Relaxed structures from a DFT study of Co on Ni's site at the 1/2⟨110⟩ edge dislocation in Ni (Fm-3m)

They can include metastable forms and reference structures, such as a clean host or a free molecule. Learned potentials proposed many of the starting structures, and made any amorphous part.

The defect in the dipole's cell (CoNi743, net moment 479.6 μB), relaxed in RPBE with the first 506 atoms held:
744
Lattice="39.1815 0 0 0.065 24.6281 2.177 0 0 8.7077" pbc="T T T"
Ni 5.108 1.244 0.644
Ni 7.734 1.296 0.631
Ni 10.379 1.299 0.629
Ni 13.014 1.258 0.639
Ni 28.683 6.847 0.636
Ni 23.668 6.92 0.636
Ni 26.174 6.865 0.636
Ni 31.193 6.863 0.636
Ni 33.701 6.915 0.635
Ni 21.172 7.009 0.636
Ni 36.202 7.001 0.634
Ni 18.698 7.128 0.649
Ni 38.684 7.111 0.64
Ni 18.248 1.038 0.679
Ni 39.068 1.021 0.682
Ni 2.495 1.144 0.663
Ni 15.633 1.165 0.658
Ni 1.95 7.242 0.672
Ni 16.267 7.271 0.694
Ni 4.35 7.377 0.751
Ni 13.881 7.39 0.792
Ni 6.726 7.414 0.866
Ni 9.112 7.386 0.933
Ni 11.504 7.396 0.901
Ni 17.029 3.124 1.344
Ni 3.725 3.226 1.322
Ni 14.4 3.247 1.309
Ni 6.372 3.305 1.284
Ni 9.052 3.316 1.261
Ni 11.738 3.307 1.273
Ni 22.227 2.881 1.39
Ni 35.106 2.874 1.392
Ni 19.637 2.994 1.37
Ni 37.691 2.981 1.375
Ni 1.107 3.103 1.352
Ni 24.971 8.947 1.364
Ni 27.45 8.913 1.356
Ni 29.931 8.911 1.356
Ni 32.411 8.943 1.363
Ni 22.498 9.021 1.375
Ni 34.887 9.013 1.372
Ni 20.04 9.131 1.393
Ni 37.35 9.117 1.386
Ni 0.614 9.246 1.412
Ni 17.6 9.268 1.424
Ni 3.046 9.382 1.454
Ni 15.171 9.404 1.471
Ni 5.475 9.473 1.51
Ni 12.743 9.474 1.529
Ni 0.458 15.472 1.48
Ni 17.768 15.489 1.479
Ni 2.919 15.581 1.495
Ni 15.308 15.595 1.495
Ni 5.393 15.655 1.505
Ni 7.874 15.692 1.512
Ni 10.355 15.694 1.513
Ni 12.835 15.663 1.506
Ni 7.901 9.487 1.557
Ni 10.321 9.48 1.565
Ni 7.706 5.32 1.839
Ni 10.4 5.315 1.826
Ni 4.979 5.29 1.928
Ni 13.115 5.297 1.888
Ni 18.449 5.08 2.047
Ni 2.304 5.186 2.016
Ni 15.824 5.208 1.991
Ni 26.131 4.813 2.101
Ni 28.675 4.793 2.104
Ni 31.219 4.811 2.102
Ni 23.583 4.872 2.093
Ni 33.765 4.868 2.095
Ni 21.026 4.964 2.076
Ni 36.318 4.956 2.081
Ni 38.884 5.065 2.058
Ni 21.322 11.14 2.126
Ni 36.073 11.129 2.122
Ni 38.519 11.255 2.146
Ni 6.521 23.87 2.143
Ni 9.123 23.899 2.14
Ni 11.729 23.88 2.143
Ni 18.88 11.273 2.152
Ni 1.777 11.389 2.175
Ni 16.441 11.41 2.183
Ni 4.22 11.498 2.208
Ni 13.998 11.509 2.219
Ni 6.668 11.551 2.242
Ni 1.602 17.592 2.234
Ni 16.632 17.608 2.233
Ni 4.101 17.68 2.233
Ni 6.608 17.737 2.232
Ni 11.627 17.743 2.233
Ni 14.134 17.693 2.233
Ni 9.118 17.758 2.233
Ni 19.539 23.582 2.188
Ni 37.903 23.568 2.189
Ni 1.325 23.69 2.171
Ni 16.931 23.709 2.169
Ni 3.924 23.797 2.155
Ni 14.329 23.814 2.152
Ni 9.111 11.559 2.261
Ni 11.552 11.55 2.251
Ni 1.19 1.083 2.85
Ni 16.941 1.103 2.846
Ni 3.801 1.199 2.83
Ni 14.324 1.217 2.825
Ni 6.419 1.277 2.813
Ni 9.055 1.302 2.806
Ni 11.7 1.285 2.81
Ni 29.938 6.85 2.813
Ni 24.92 6.888 2.813
Ni 27.428 6.852 2.813
Ni 32.447 6.885 2.813
Ni 22.418 6.961 2.812
Ni 34.953 6.954 2.812
Ni 19.931 7.065 2.817
Ni 37.446 7.053 2.812
Ni 0.732 7.174 2.829
Ni 17.476 7.196 2.843
Ni 19.554 0.973 2.865
Ni 37.765 0.959 2.868
Ni 3.156 7.313 2.882
Ni 15.07 7.342 2.914
Ni 20.15 13.279 2.883
Ni 37.253 13.266 2.881
Ni 0.512 13.399 2.909
Ni 17.709 13.417 2.911
Ni 2.961 13.516 2.931
Ni 15.26 13.531 2.935
Ni 5.305 19.762 2.947
Ni 7.85 19.805 2.942
Ni 10.393 19.809 2.942
Ni 12.938 19.773 2.947
Ni 5.539 7.412 2.986
Ni 12.693 7.405 3.028
Ni 5.42 13.593 2.951
Ni 7.882 13.627 2.967
Ni 10.342 13.628 2.97
Ni 12.802 13.6 2.956
Ni 0.195 19.583 2.977
Ni 18.051 19.599 2.978
Ni 2.755 19.685 2.958
Ni 15.489 19.701 2.958
Ni 7.917 7.398 3.088
Ni 10.31 7.385 3.107
Ni 7.709 3.316 3.446
Ni 10.396 3.313 3.439
Ni 38.988 3.041 3.541
Ni 18.335 3.058 3.535
Ni 2.413 3.166 3.515
Ni 15.718 3.189 3.505
Ni 5.044 3.275 3.48
Ni 13.074 3.287 3.467
Ni 26.21 8.926 3.536
Ni 28.69 8.908 3.532
Ni 31.171 8.923 3.536
Ni 23.733 8.979 3.546
Ni 33.65 8.973 3.544
Ni 20.934 2.935 3.558
Ni 36.397 2.925 3.561
Ni 21.267 9.072 3.56
Ni 36.121 9.061 3.555
Ni 18.818 9.197 3.583
Ni 38.576 9.179 3.574
Ni 1.832 9.315 3.608
Ni 16.385 9.34 3.623
Ni 18.992 15.424 3.644
Ni 38.416 15.409 3.645
Ni 3.975 21.765 3.647
Ni 6.55 21.832 3.638
Ni 11.697 21.841 3.638
Ni 14.274 21.78 3.647
Ni 9.123 21.859 3.636
Ni 4.26 9.437 3.658
Ni 13.957 9.45 3.677
Ni 6.689 9.487 3.714
Ni 9.111 9.482 3.743
Ni 11.531 9.481 3.729
Ni 1.686 15.53 3.666
Ni 16.54 15.546 3.665
Ni 4.155 15.623 3.677
Ni 14.072 15.634 3.678
Ni 6.633 15.678 3.686
Ni 9.115 15.697 3.69
Ni 11.595 15.683 3.687
Ni 1.394 21.666 3.663
Ni 16.857 21.684 3.663
Ni 9.055 5.318 4.001
Ni 11.751 5.312 4.023
Ni 6.346 5.315 4.052
Ni 14.48 5.262 4.12
Ni 19.742 5.019 4.241
Ni 37.598 5.008 4.248
Ni 0.997 5.125 4.218
Ni 17.145 5.144 4.201
Ni 3.63 5.245 4.156
Ni 24.858 4.838 4.275
Ni 27.404 4.798 4.28
Ni 29.947 4.797 4.28
Ni 32.491 4.835 4.277
Ni 22.306 4.915 4.263
Ni 35.04 4.909 4.266
Ni 22.548 11.086 4.291
Ni 34.847 11.077 4.288
Ni 20.1 11.204 4.315
Ni 37.297 11.19 4.31
Ni 0.557 11.322 4.337
Ni 17.661 11.343 4.344
Ni 2.625 23.747 4.339
Ni 5.222 23.839 4.325
Ni 15.63 23.765 4.337
Ni 7.821 23.89 4.318
Ni 10.426 23.895 4.318
Ni 13.029 23.852 4.323
Ni 2.998 11.449 4.368
Ni 5.444 11.532 4.402
Ni 12.774 11.536 4.413
Ni 15.22 11.467 4.377
Ni 7.89 11.559 4.431
Ni 10.331 11.557 4.436
Ni 0.359 17.538 4.409
Ni 2.849 17.64 4.411
Ni 17.874 17.554 4.407
Ni 5.354 17.713 4.409
Ni 12.881 17.723 4.41
Ni 15.385 17.654 4.41
Ni 7.863 17.752 4.409
Ni 10.373 17.755 4.41
Ni 18.234 23.647 4.355
Ni 39.206 23.63 4.357
Ni 18.248 1.038 5.032
Ni 39.068 1.021 5.036
Ni 2.495 1.144 5.017
Ni 5.109 1.244 4.998
Ni 15.633 1.165 5.012
Ni 7.734 1.296 4.985
Ni 10.379 1.299 4.983
Ni 13.014 1.258 4.993
Ni 28.683 6.847 4.99
Ni 23.668 6.92 4.989
Ni 26.174 6.865 4.99
Ni 31.193 6.863 4.99
Ni 33.701 6.915 4.989
Ni 21.172 7.009 4.99
Ni 36.202 7.001 4.988
Ni 18.698 7.128 5.003
Ni 38.684 7.111 4.994
Ni 1.95 7.242 5.026
Ni 16.267 7.271 5.048
Ni 4.35 7.376 5.105
Ni 13.881 7.39 5.146
Ni 18.93 13.349 5.075
Ni 38.473 13.333 5.073
Ni 1.735 13.461 5.097
Ni 16.486 13.479 5.1
Ni 4.189 13.56 5.118
Ni 6.651 13.615 5.137
Ni 9.112 13.63 5.148
Ni 11.572 13.618 5.142
Ni 14.032 13.571 5.123
Ni 1.477 19.636 5.143
Ni 4.031 19.727 5.128
Ni 14.212 19.741 5.128
Ni 16.768 19.653 5.144
Ni 6.578 19.788 5.12
Ni 9.122 19.812 5.119
Ni 11.665 19.796 5.121
Ni 6.726 7.414 5.22
Ni 9.112 7.386 5.287
Ni 11.504 7.395 5.255
Ni 6.372 3.305 5.638
Ni 9.051 3.316 5.615
Ni 11.738 3.307 5.626
Ni 22.227 2.881 5.744
Ni 35.106 2.874 5.746
Ni 19.637 2.994 5.724
Ni 37.691 2.981 5.728
Ni 1.107 3.103 5.706
Ni 17.029 3.124 5.698
Ni 3.725 3.226 5.675
Ni 14.4 3.247 5.663
Ni 24.971 8.947 5.717
Ni 27.45 8.913 5.71
Ni 29.931 8.911 5.71
Ni 32.411 8.943 5.716
Ni 22.498 9.021 5.729
Ni 34.887 9.013 5.726
Ni 20.04 9.131 5.746
Ni 37.35 9.117 5.739
Ni 0.614 9.246 5.765
Ni 17.6 9.268 5.778
Ni 3.046 9.382 5.808
Ni 15.171 9.404 5.825
Ni 0.458 15.472 5.834
Ni 17.768 15.489 5.833
Ni 2.919 15.581 5.849
Ni 15.308 15.595 5.849
Ni 0.1 21.609 5.85
Ni 18.153 21.625 5.85
Ni 2.686 21.719 5.832
Ni 15.564 21.736 5.831
Ni 5.263 21.803 5.819
Ni 12.985 21.815 5.818
Ni 7.837 21.851 5.813
Ni 10.41 21.855 5.814
Ni 5.475 9.473 5.864
Ni 7.901 9.487 5.911
Ni 10.321 9.48 5.919
Ni 12.743 9.474 5.883
Ni 5.393 15.655 5.858
Ni 7.874 15.692 5.866
Ni 10.355 15.694 5.867
Ni 12.835 15.663 5.86
Ni 7.706 5.32 6.193
Ni 10.4 5.315 6.18
Ni 13.115 5.297 6.241
Ni 15.824 5.208 6.345
Ni 4.98 5.29 6.282
Ni 23.583 4.872 6.447
Ni 33.765 4.868 6.449
Ni 21.026 4.964 6.43
Ni 36.318 4.956 6.435
Ni 18.449 5.08 6.401
Ni 38.884 5.065 6.412
Ni 2.304 5.186 6.37
Ni 26.131 4.813 6.455
Ni 28.675 4.793 6.458
Ni 31.219 4.811 6.456
Ni 21.322 11.14 6.479
Ni 36.073 11.129 6.476
Ni 18.88 11.273 6.506
Ni 38.519 11.255 6.5
Ni 1.777 11.389 6.529
Ni 16.441 11.41 6.537
Ni 19.539 23.582 6.542
Ni 37.903 23.568 6.542
Ni 1.325 23.69 6.525
Ni 16.931 23.709 6.523
Ni 3.924 23.797 6.508
Ni 14.329 23.814 6.506
Ni 6.521 23.87 6.497
Ni 9.123 23.899 6.494
Ni 11.729 23.88 6.496
Ni 4.22 11.498 6.562
Ni 13.998 11.509 6.572
Ni 6.668 11.551 6.596
Ni 9.111 11.559 6.614
Ni 11.552 11.55 6.605
Ni 1.602 17.592 6.588
Ni 16.632 17.608 6.587
Ni 4.101 17.68 6.587
Ni 6.608 17.737 6.586
Ni 11.627 17.743 6.587
Ni 14.134 17.693 6.587
Ni 9.118 17.758 6.587
Ni 19.554 0.973 7.219
Ni 37.765 0.959 7.222
Ni 1.19 1.083 7.204
Ni 16.941 1.103 7.2
Ni 3.801 1.199 7.184
Ni 14.324 1.217 7.179
Ni 6.419 1.277 7.167
Ni 9.056 1.302 7.16
Ni 11.699 1.285 7.164
Ni 29.938 6.85 7.167
Ni 24.92 6.888 7.167
Ni 27.428 6.852 7.167
Ni 32.447 6.885 7.167
Ni 22.418 6.961 7.166
Ni 34.953 6.954 7.166
Ni 19.931 7.065 7.171
Ni 37.446 7.053 7.167
Ni 0.732 7.174 7.183
Ni 17.476 7.196 7.197
Ni 3.156 7.313 7.236
Ni 20.15 13.279 7.237
Ni 37.253 13.266 7.235
Ni 15.07 7.342 7.268
Ni 5.539 7.412 7.34
Ni 0.512 13.399 7.263
Ni 17.709 13.417 7.265
Ni 2.961 13.516 7.285
Ni 15.26 13.531 7.289
Ni 5.42 13.593 7.305
Ni 7.882 13.627 7.321
Ni 10.342 13.628 7.324
Ni 12.802 13.6 7.31
Ni 0.195 19.583 7.331
Ni 18.051 19.599 7.332
Ni 2.755 19.685 7.312
Ni 15.489 19.701 7.312
Ni 5.305 19.762 7.3
Ni 7.85 19.805 7.296
Ni 10.393 19.809 7.296
Ni 12.938 19.773 7.301
Ni 7.917 7.398 7.442
Ni 12.694 7.405 7.382
Ni 10.31 7.385 7.461
Ni 5.044 3.275 7.834
Ni 7.709 3.316 7.8
Ni 10.396 3.314 7.793
Ni 13.074 3.287 7.821
Ni 20.934 2.935 7.912
Ni 36.397 2.925 7.915
Ni 38.988 3.041 7.895
Ni 18.335 3.058 7.889
Ni 2.413 3.167 7.869
Ni 15.718 3.19 7.859
Ni 26.21 8.926 7.89
Ni 28.69 8.908 7.886
Ni 31.171 8.923 7.89
Ni 23.733 8.979 7.9
Ni 33.65 8.973 7.898
Ni 21.267 9.072 7.914
Ni 36.121 9.061 7.909
Ni 18.818 9.197 7.937
Ni 38.576 9.179 7.928
Ni 1.832 9.315 7.962
Ni 16.385 9.34 7.977
Ni 4.26 9.437 8.012
Ni 13.957 9.45 8.031
Ni 18.992 15.424 7.998
Ni 38.416 15.409 7.999
Ni 1.686 15.53 8.02
Ni 16.54 15.546 8.019
Ni 4.155 15.623 8.031
Ni 14.072 15.634 8.032
Ni 6.633 15.678 8.04
Ni 9.115 15.697 8.045
Ni 11.595 15.683 8.042
Ni 1.394 21.666 8.017
Ni 16.857 21.684 8.016
Ni 3.975 21.765 8.001
Ni 6.55 21.832 7.992
Ni 11.697 21.841 7.992
Ni 14.274 21.78 8.001
Ni 9.123 21.859 7.99
Ni 6.689 9.487 8.068
Ni 9.111 9.482 8.098
Ni 11.531 9.481 8.083
Ni 6.346 5.315 8.406
Ni 9.054 5.318 8.355
Ni 11.751 5.312 8.377
Ni 3.63 5.245 8.51
Ni 14.48 5.262 8.474
Ni 24.858 4.838 8.629
Ni 27.404 4.798 8.634
Ni 29.947 4.797 8.635
Ni 32.491 4.835 8.631
Ni 22.306 4.915 8.617
Ni 35.04 4.909 8.62
Ni 19.742 5.019 8.595
Ni 37.598 5.008 8.602
Ni 0.997 5.125 8.572
Ni 17.145 5.144 8.556
Ni 22.548 11.086 8.645
Ni 34.847 11.077 8.642
Ni 20.1 11.204 8.669
Ni 37.297 11.19 8.664
Ni 0.557 11.322 8.691
Ni 17.661 11.343 8.698
Ni 2.998 11.449 8.722
Ni 15.22 11.467 8.731
Ni 18.234 23.647 8.709
Ni 39.206 23.63 8.711
Ni 2.625 23.747 8.694
Ni 5.222 23.839 8.679
Ni 15.63 23.765 8.691
Ni 7.821 23.89 8.672
Ni 10.426 23.895 8.672
Ni 13.029 23.852 8.677
Ni 5.444 11.532 8.757
Ni 12.774 11.536 8.767
Ni 7.89 11.559 8.785
Ni 10.331 11.557 8.79
Ni 0.359 17.538 8.763
Ni 2.85 17.64 8.765
Ni 17.874 17.554 8.761
Ni 5.354 17.713 8.763
Ni 12.881 17.723 8.764
Ni 15.385 17.654 8.764
Ni 7.863 17.752 8.763
Ni 10.373 17.755 8.764
Ni 18.93 13.349 9.429
Ni 38.473 13.333 9.427
Ni 1.735 13.461 9.452
Ni 16.486 13.479 9.454
Ni 4.189 13.56 9.472
Ni 6.651 13.615 9.491
Ni 9.112 13.63 9.502
Ni 11.572 13.618 9.496
Ni 14.032 13.571 9.477
Ni 1.477 19.636 9.497
Ni 4.031 19.727 9.482
Ni 14.212 19.741 9.482
Ni 16.768 19.653 9.498
Ni 6.578 19.788 9.475
Ni 9.121 19.812 9.473
Ni 11.665 19.796 9.475
Ni 0.1 21.609 10.204
Ni 18.153 21.625 10.204
Ni 2.686 21.719 10.186
Ni 15.564 21.736 10.185
Ni 5.263 21.803 10.173
Ni 12.985 21.815 10.173
Ni 7.837 21.851 10.168
Ni 10.41 21.855 10.168
Ni 26.06 0.73 0.726
Ni 28.664 0.705 0.729
Ni 31.268 0.727 0.726
Ni 23.459 0.802 0.716
Ni 33.865 0.796 0.716
Ni 20.857 0.91 0.698
Ni 36.464 0.9 0.7
Ni 25.068 15.134 1.346
Ni 24.807 2.797 1.403
Ni 27.382 2.752 1.409
Ni 29.955 2.751 1.409
Ni 32.529 2.793 1.404
Ni 32.336 15.126 1.35
Ni 22.64 15.215 1.404
Ni 34.765 15.207 1.407
Ni 37.196 15.342 1.452
Ni 20.211 15.354 1.45
Ni 28.703 17.235 1.927
Ni 26.312 17.202 1.977
Ni 31.094 17.192 1.985
Ni 23.775 11.042 2.103
Ni 26.235 10.991 2.083
Ni 28.695 10.975 2.074
Ni 31.156 10.987 2.083
Ni 33.617 11.035 2.101
Ni 23.936 17.222 2.091
Ni 33.469 17.215 2.101
Ni 35.863 17.345 2.188
Ni 21.546 17.353 2.183
Ni 19.109 17.493 2.223
Ni 38.305 17.478 2.225
Ni 27.404 23.307 2.24
Ni 30.048 23.305 2.24
Ni 32.677 23.35 2.228
Ni 24.772 23.355 2.229
Ni 35.292 23.446 2.208
Ni 22.154 23.454 2.209
Ni 29.919 13.047 2.788
Ni 25.034 13.073 2.814
Ni 27.479 13.05 2.788
Ni 32.365 13.067 2.815
Ni 34.812 13.142 2.85
Ni 22.589 13.15 2.85
Ni 27.361 0.713 2.905
Ni 29.967 0.711 2.905
Ni 24.758 0.762 2.899
Ni 32.568 0.758 2.9
Ni 35.164 0.844 2.885
Ni 22.159 0.852 2.884
Ni 20.64 19.477 3.014
Ni 36.792 19.465 3.01
Ni 34.151 19.346 3.078
Ni 23.291 19.354 3.088
Ni 26.032 19.292 3.193
Co 28.72 19.286 3.225
Ni 31.411 19.285 3.186
Ni 26.282 15.125 3.498
Ni 28.701 15.128 3.478
Ni 31.121 15.118 3.501
Ni 28.669 2.746 3.587
Ni 23.518 2.834 3.575
Ni 26.095 2.769 3.584
Ni 31.242 2.767 3.585
Ni 33.817 2.829 3.576
Ni 23.854 15.163 3.553
Ni 33.551 15.156 3.556
Ni 21.426 15.282 3.606
Ni 35.979 15.273 3.608
Ni 32.734 21.317 3.747
Ni 22.067 21.431 3.714
Ni 35.372 21.422 3.712
Ni 37.983 21.549 3.684
Ni 19.453 21.563 3.685
Ni 24.71 21.323 3.75
Ni 27.39 21.285 3.781
Ni 30.057 21.28 3.78
Ni 27.505 17.228 4.117
Ni 29.901 17.222 4.122
Ni 25.123 17.198 4.207
Ni 32.281 17.188 4.218
Ni 25.005 11.011 4.269
Ni 27.465 10.979 4.253
Ni 29.925 10.977 4.253
Ni 32.387 11.005 4.269
Ni 22.746 17.279 4.321
Ni 34.661 17.273 4.329
Ni 20.334 17.426 4.385
Ni 37.078 17.414 4.389
Ni 26.083 23.327 4.413
Ni 28.726 23.304 4.42
Ni 31.368 23.323 4.413
Ni 23.463 23.398 4.395
Ni 33.984 23.392 4.394
Ni 20.846 23.517 4.375
Ni 36.597 23.506 4.375
Ni 28.699 13.047 4.961
Ni 23.811 13.104 5.009
Ni 26.257 13.057 4.975
Ni 31.141 13.052 4.976
Ni 33.589 13.097 5.009
Ni 21.368 13.211 5.044
Ni 36.033 13.2 5.043
Ni 26.059 0.731 5.08
Ni 28.664 0.707 5.082
Ni 31.268 0.729 5.081
Ni 23.459 0.802 5.07
Ni 33.866 0.796 5.07
Ni 20.857 0.91 5.052
Ni 36.464 0.899 5.053
Ni 21.957 19.412 5.222
Ni 35.479 19.403 5.215
Ni 19.341 19.54 5.171
Ni 38.089 19.525 5.168
Ni 24.656 19.313 5.318
Ni 32.789 19.306 5.308
Ni 27.383 19.293 5.391
Ni 30.059 19.289 5.39
Ni 25.069 15.135 5.7
Ni 27.492 15.125 5.66
Ni 29.911 15.12 5.661
Ni 32.335 15.127 5.704
Ni 24.806 2.797 5.757
Ni 27.382 2.752 5.763
Ni 29.956 2.751 5.763
Ni 32.529 2.793 5.759
Ni 22.64 15.215 5.758
Ni 34.765 15.207 5.761
Ni 37.196 15.342 5.806
Ni 20.211 15.354 5.804
Ni 26.041 21.301 5.947
Ni 31.405 21.295 5.944
Ni 23.385 21.37 5.908
Ni 34.057 21.364 5.905
Ni 20.758 21.496 5.875
Ni 36.68 21.485 5.874
Ni 28.724 21.294 5.971
Ni 26.313 17.209 6.33
Ni 28.703 17.22 6.285
Ni 31.092 17.198 6.338
Ni 26.235 10.99 6.436
Ni 28.695 10.975 6.428
Ni 31.156 10.986 6.436
Ni 23.937 17.223 6.444
Ni 23.775 11.042 6.457
Ni 33.617 11.035 6.455
Ni 33.468 17.216 6.455
Ni 35.862 17.345 6.542
Ni 21.546 17.353 6.537
Ni 19.109 17.493 6.577
Ni 38.304 17.478 6.579
Ni 27.402 23.31 6.594
Ni 30.05 23.308 6.594
Ni 24.772 23.355 6.583
Ni 32.677 23.35 6.582
Ni 35.292 23.446 6.561
Ni 22.154 23.454 6.562
Ni 27.478 13.049 7.141
Ni 29.919 13.046 7.142
Ni 35.164 0.845 7.239
Ni 22.159 0.853 7.238
Ni 25.034 13.074 7.167
Ni 32.365 13.067 7.169
Ni 34.811 13.142 7.203
Ni 22.589 13.15 7.204
Ni 27.361 0.712 7.259
Ni 29.967 0.711 7.259
Ni 24.759 0.761 7.253
Ni 32.567 0.756 7.253
Ni 34.145 19.347 7.433
Ni 23.297 19.354 7.443
Ni 20.642 19.477 7.368
Ni 36.791 19.465 7.364
Ni 26.017 19.295 7.546
Ni 31.428 19.288 7.538
Ni 28.72 19.288 7.577
Ni 28.701 15.123 7.832
Ni 28.669 2.746 7.94
Ni 23.517 2.835 7.929
Ni 26.094 2.769 7.938
Ni 31.242 2.767 7.939
Ni 33.817 2.83 7.93
Ni 26.281 15.125 7.852
Ni 31.122 15.118 7.855
Ni 23.854 15.164 7.906
Ni 33.551 15.156 7.91
Ni 21.426 15.282 7.96
Ni 35.979 15.273 7.962
Ni 37.983 21.548 8.038
Ni 19.453 21.562 8.039
Ni 24.707 21.326 8.106
Ni 27.381 21.291 8.14
Ni 30.067 21.288 8.138
Ni 32.737 21.32 8.102
Ni 22.068 21.43 8.068
Ni 35.372 21.422 8.065
Ni 27.505 17.217 8.471
Ni 29.901 17.211 8.476
Ni 25.005 11.011 8.623
Ni 27.465 10.979 8.607
Ni 29.925 10.977 8.607
Ni 32.387 11.005 8.622
Ni 25.124 17.2 8.562
Ni 32.281 17.19 8.572
Ni 22.746 17.279 8.674
Ni 34.661 17.273 8.682
Ni 20.334 17.426 8.739
Ni 37.078 17.414 8.743
Ni 23.462 23.399 8.75
Ni 33.985 23.393 8.749
Ni 20.846 23.517 8.729
Ni 36.598 23.506 8.729
Ni 26.085 23.325 8.767
Ni 28.726 23.305 8.769
Ni 31.366 23.321 8.767
Ni 28.699 13.047 9.315
Ni 26.257 13.056 9.329
Ni 31.141 13.051 9.33
Ni 23.811 13.104 9.363
Ni 33.589 13.097 9.363
Ni 21.368 13.21 9.398
Ni 36.033 13.2 9.397
Ni 19.341 19.54 9.524
Ni 38.089 19.525 9.522
Ni 21.957 19.412 9.575
Ni 35.479 19.403 9.569
Ni 24.656 19.313 9.678
Ni 30.062 19.283 9.748
Ni 32.789 19.305 9.667
Ni 27.381 19.288 9.751
Ni 27.492 15.124 10.014
Ni 29.91 15.12 10.016
Ni 20.758 21.496 10.229
Ni 36.68 21.485 10.228
Ni 26.04 21.3 10.301
Ni 28.724 21.282 10.323
Ni 31.406 21.294 10.298
Ni 23.384 21.37 10.263
Ni 34.058 21.364 10.26
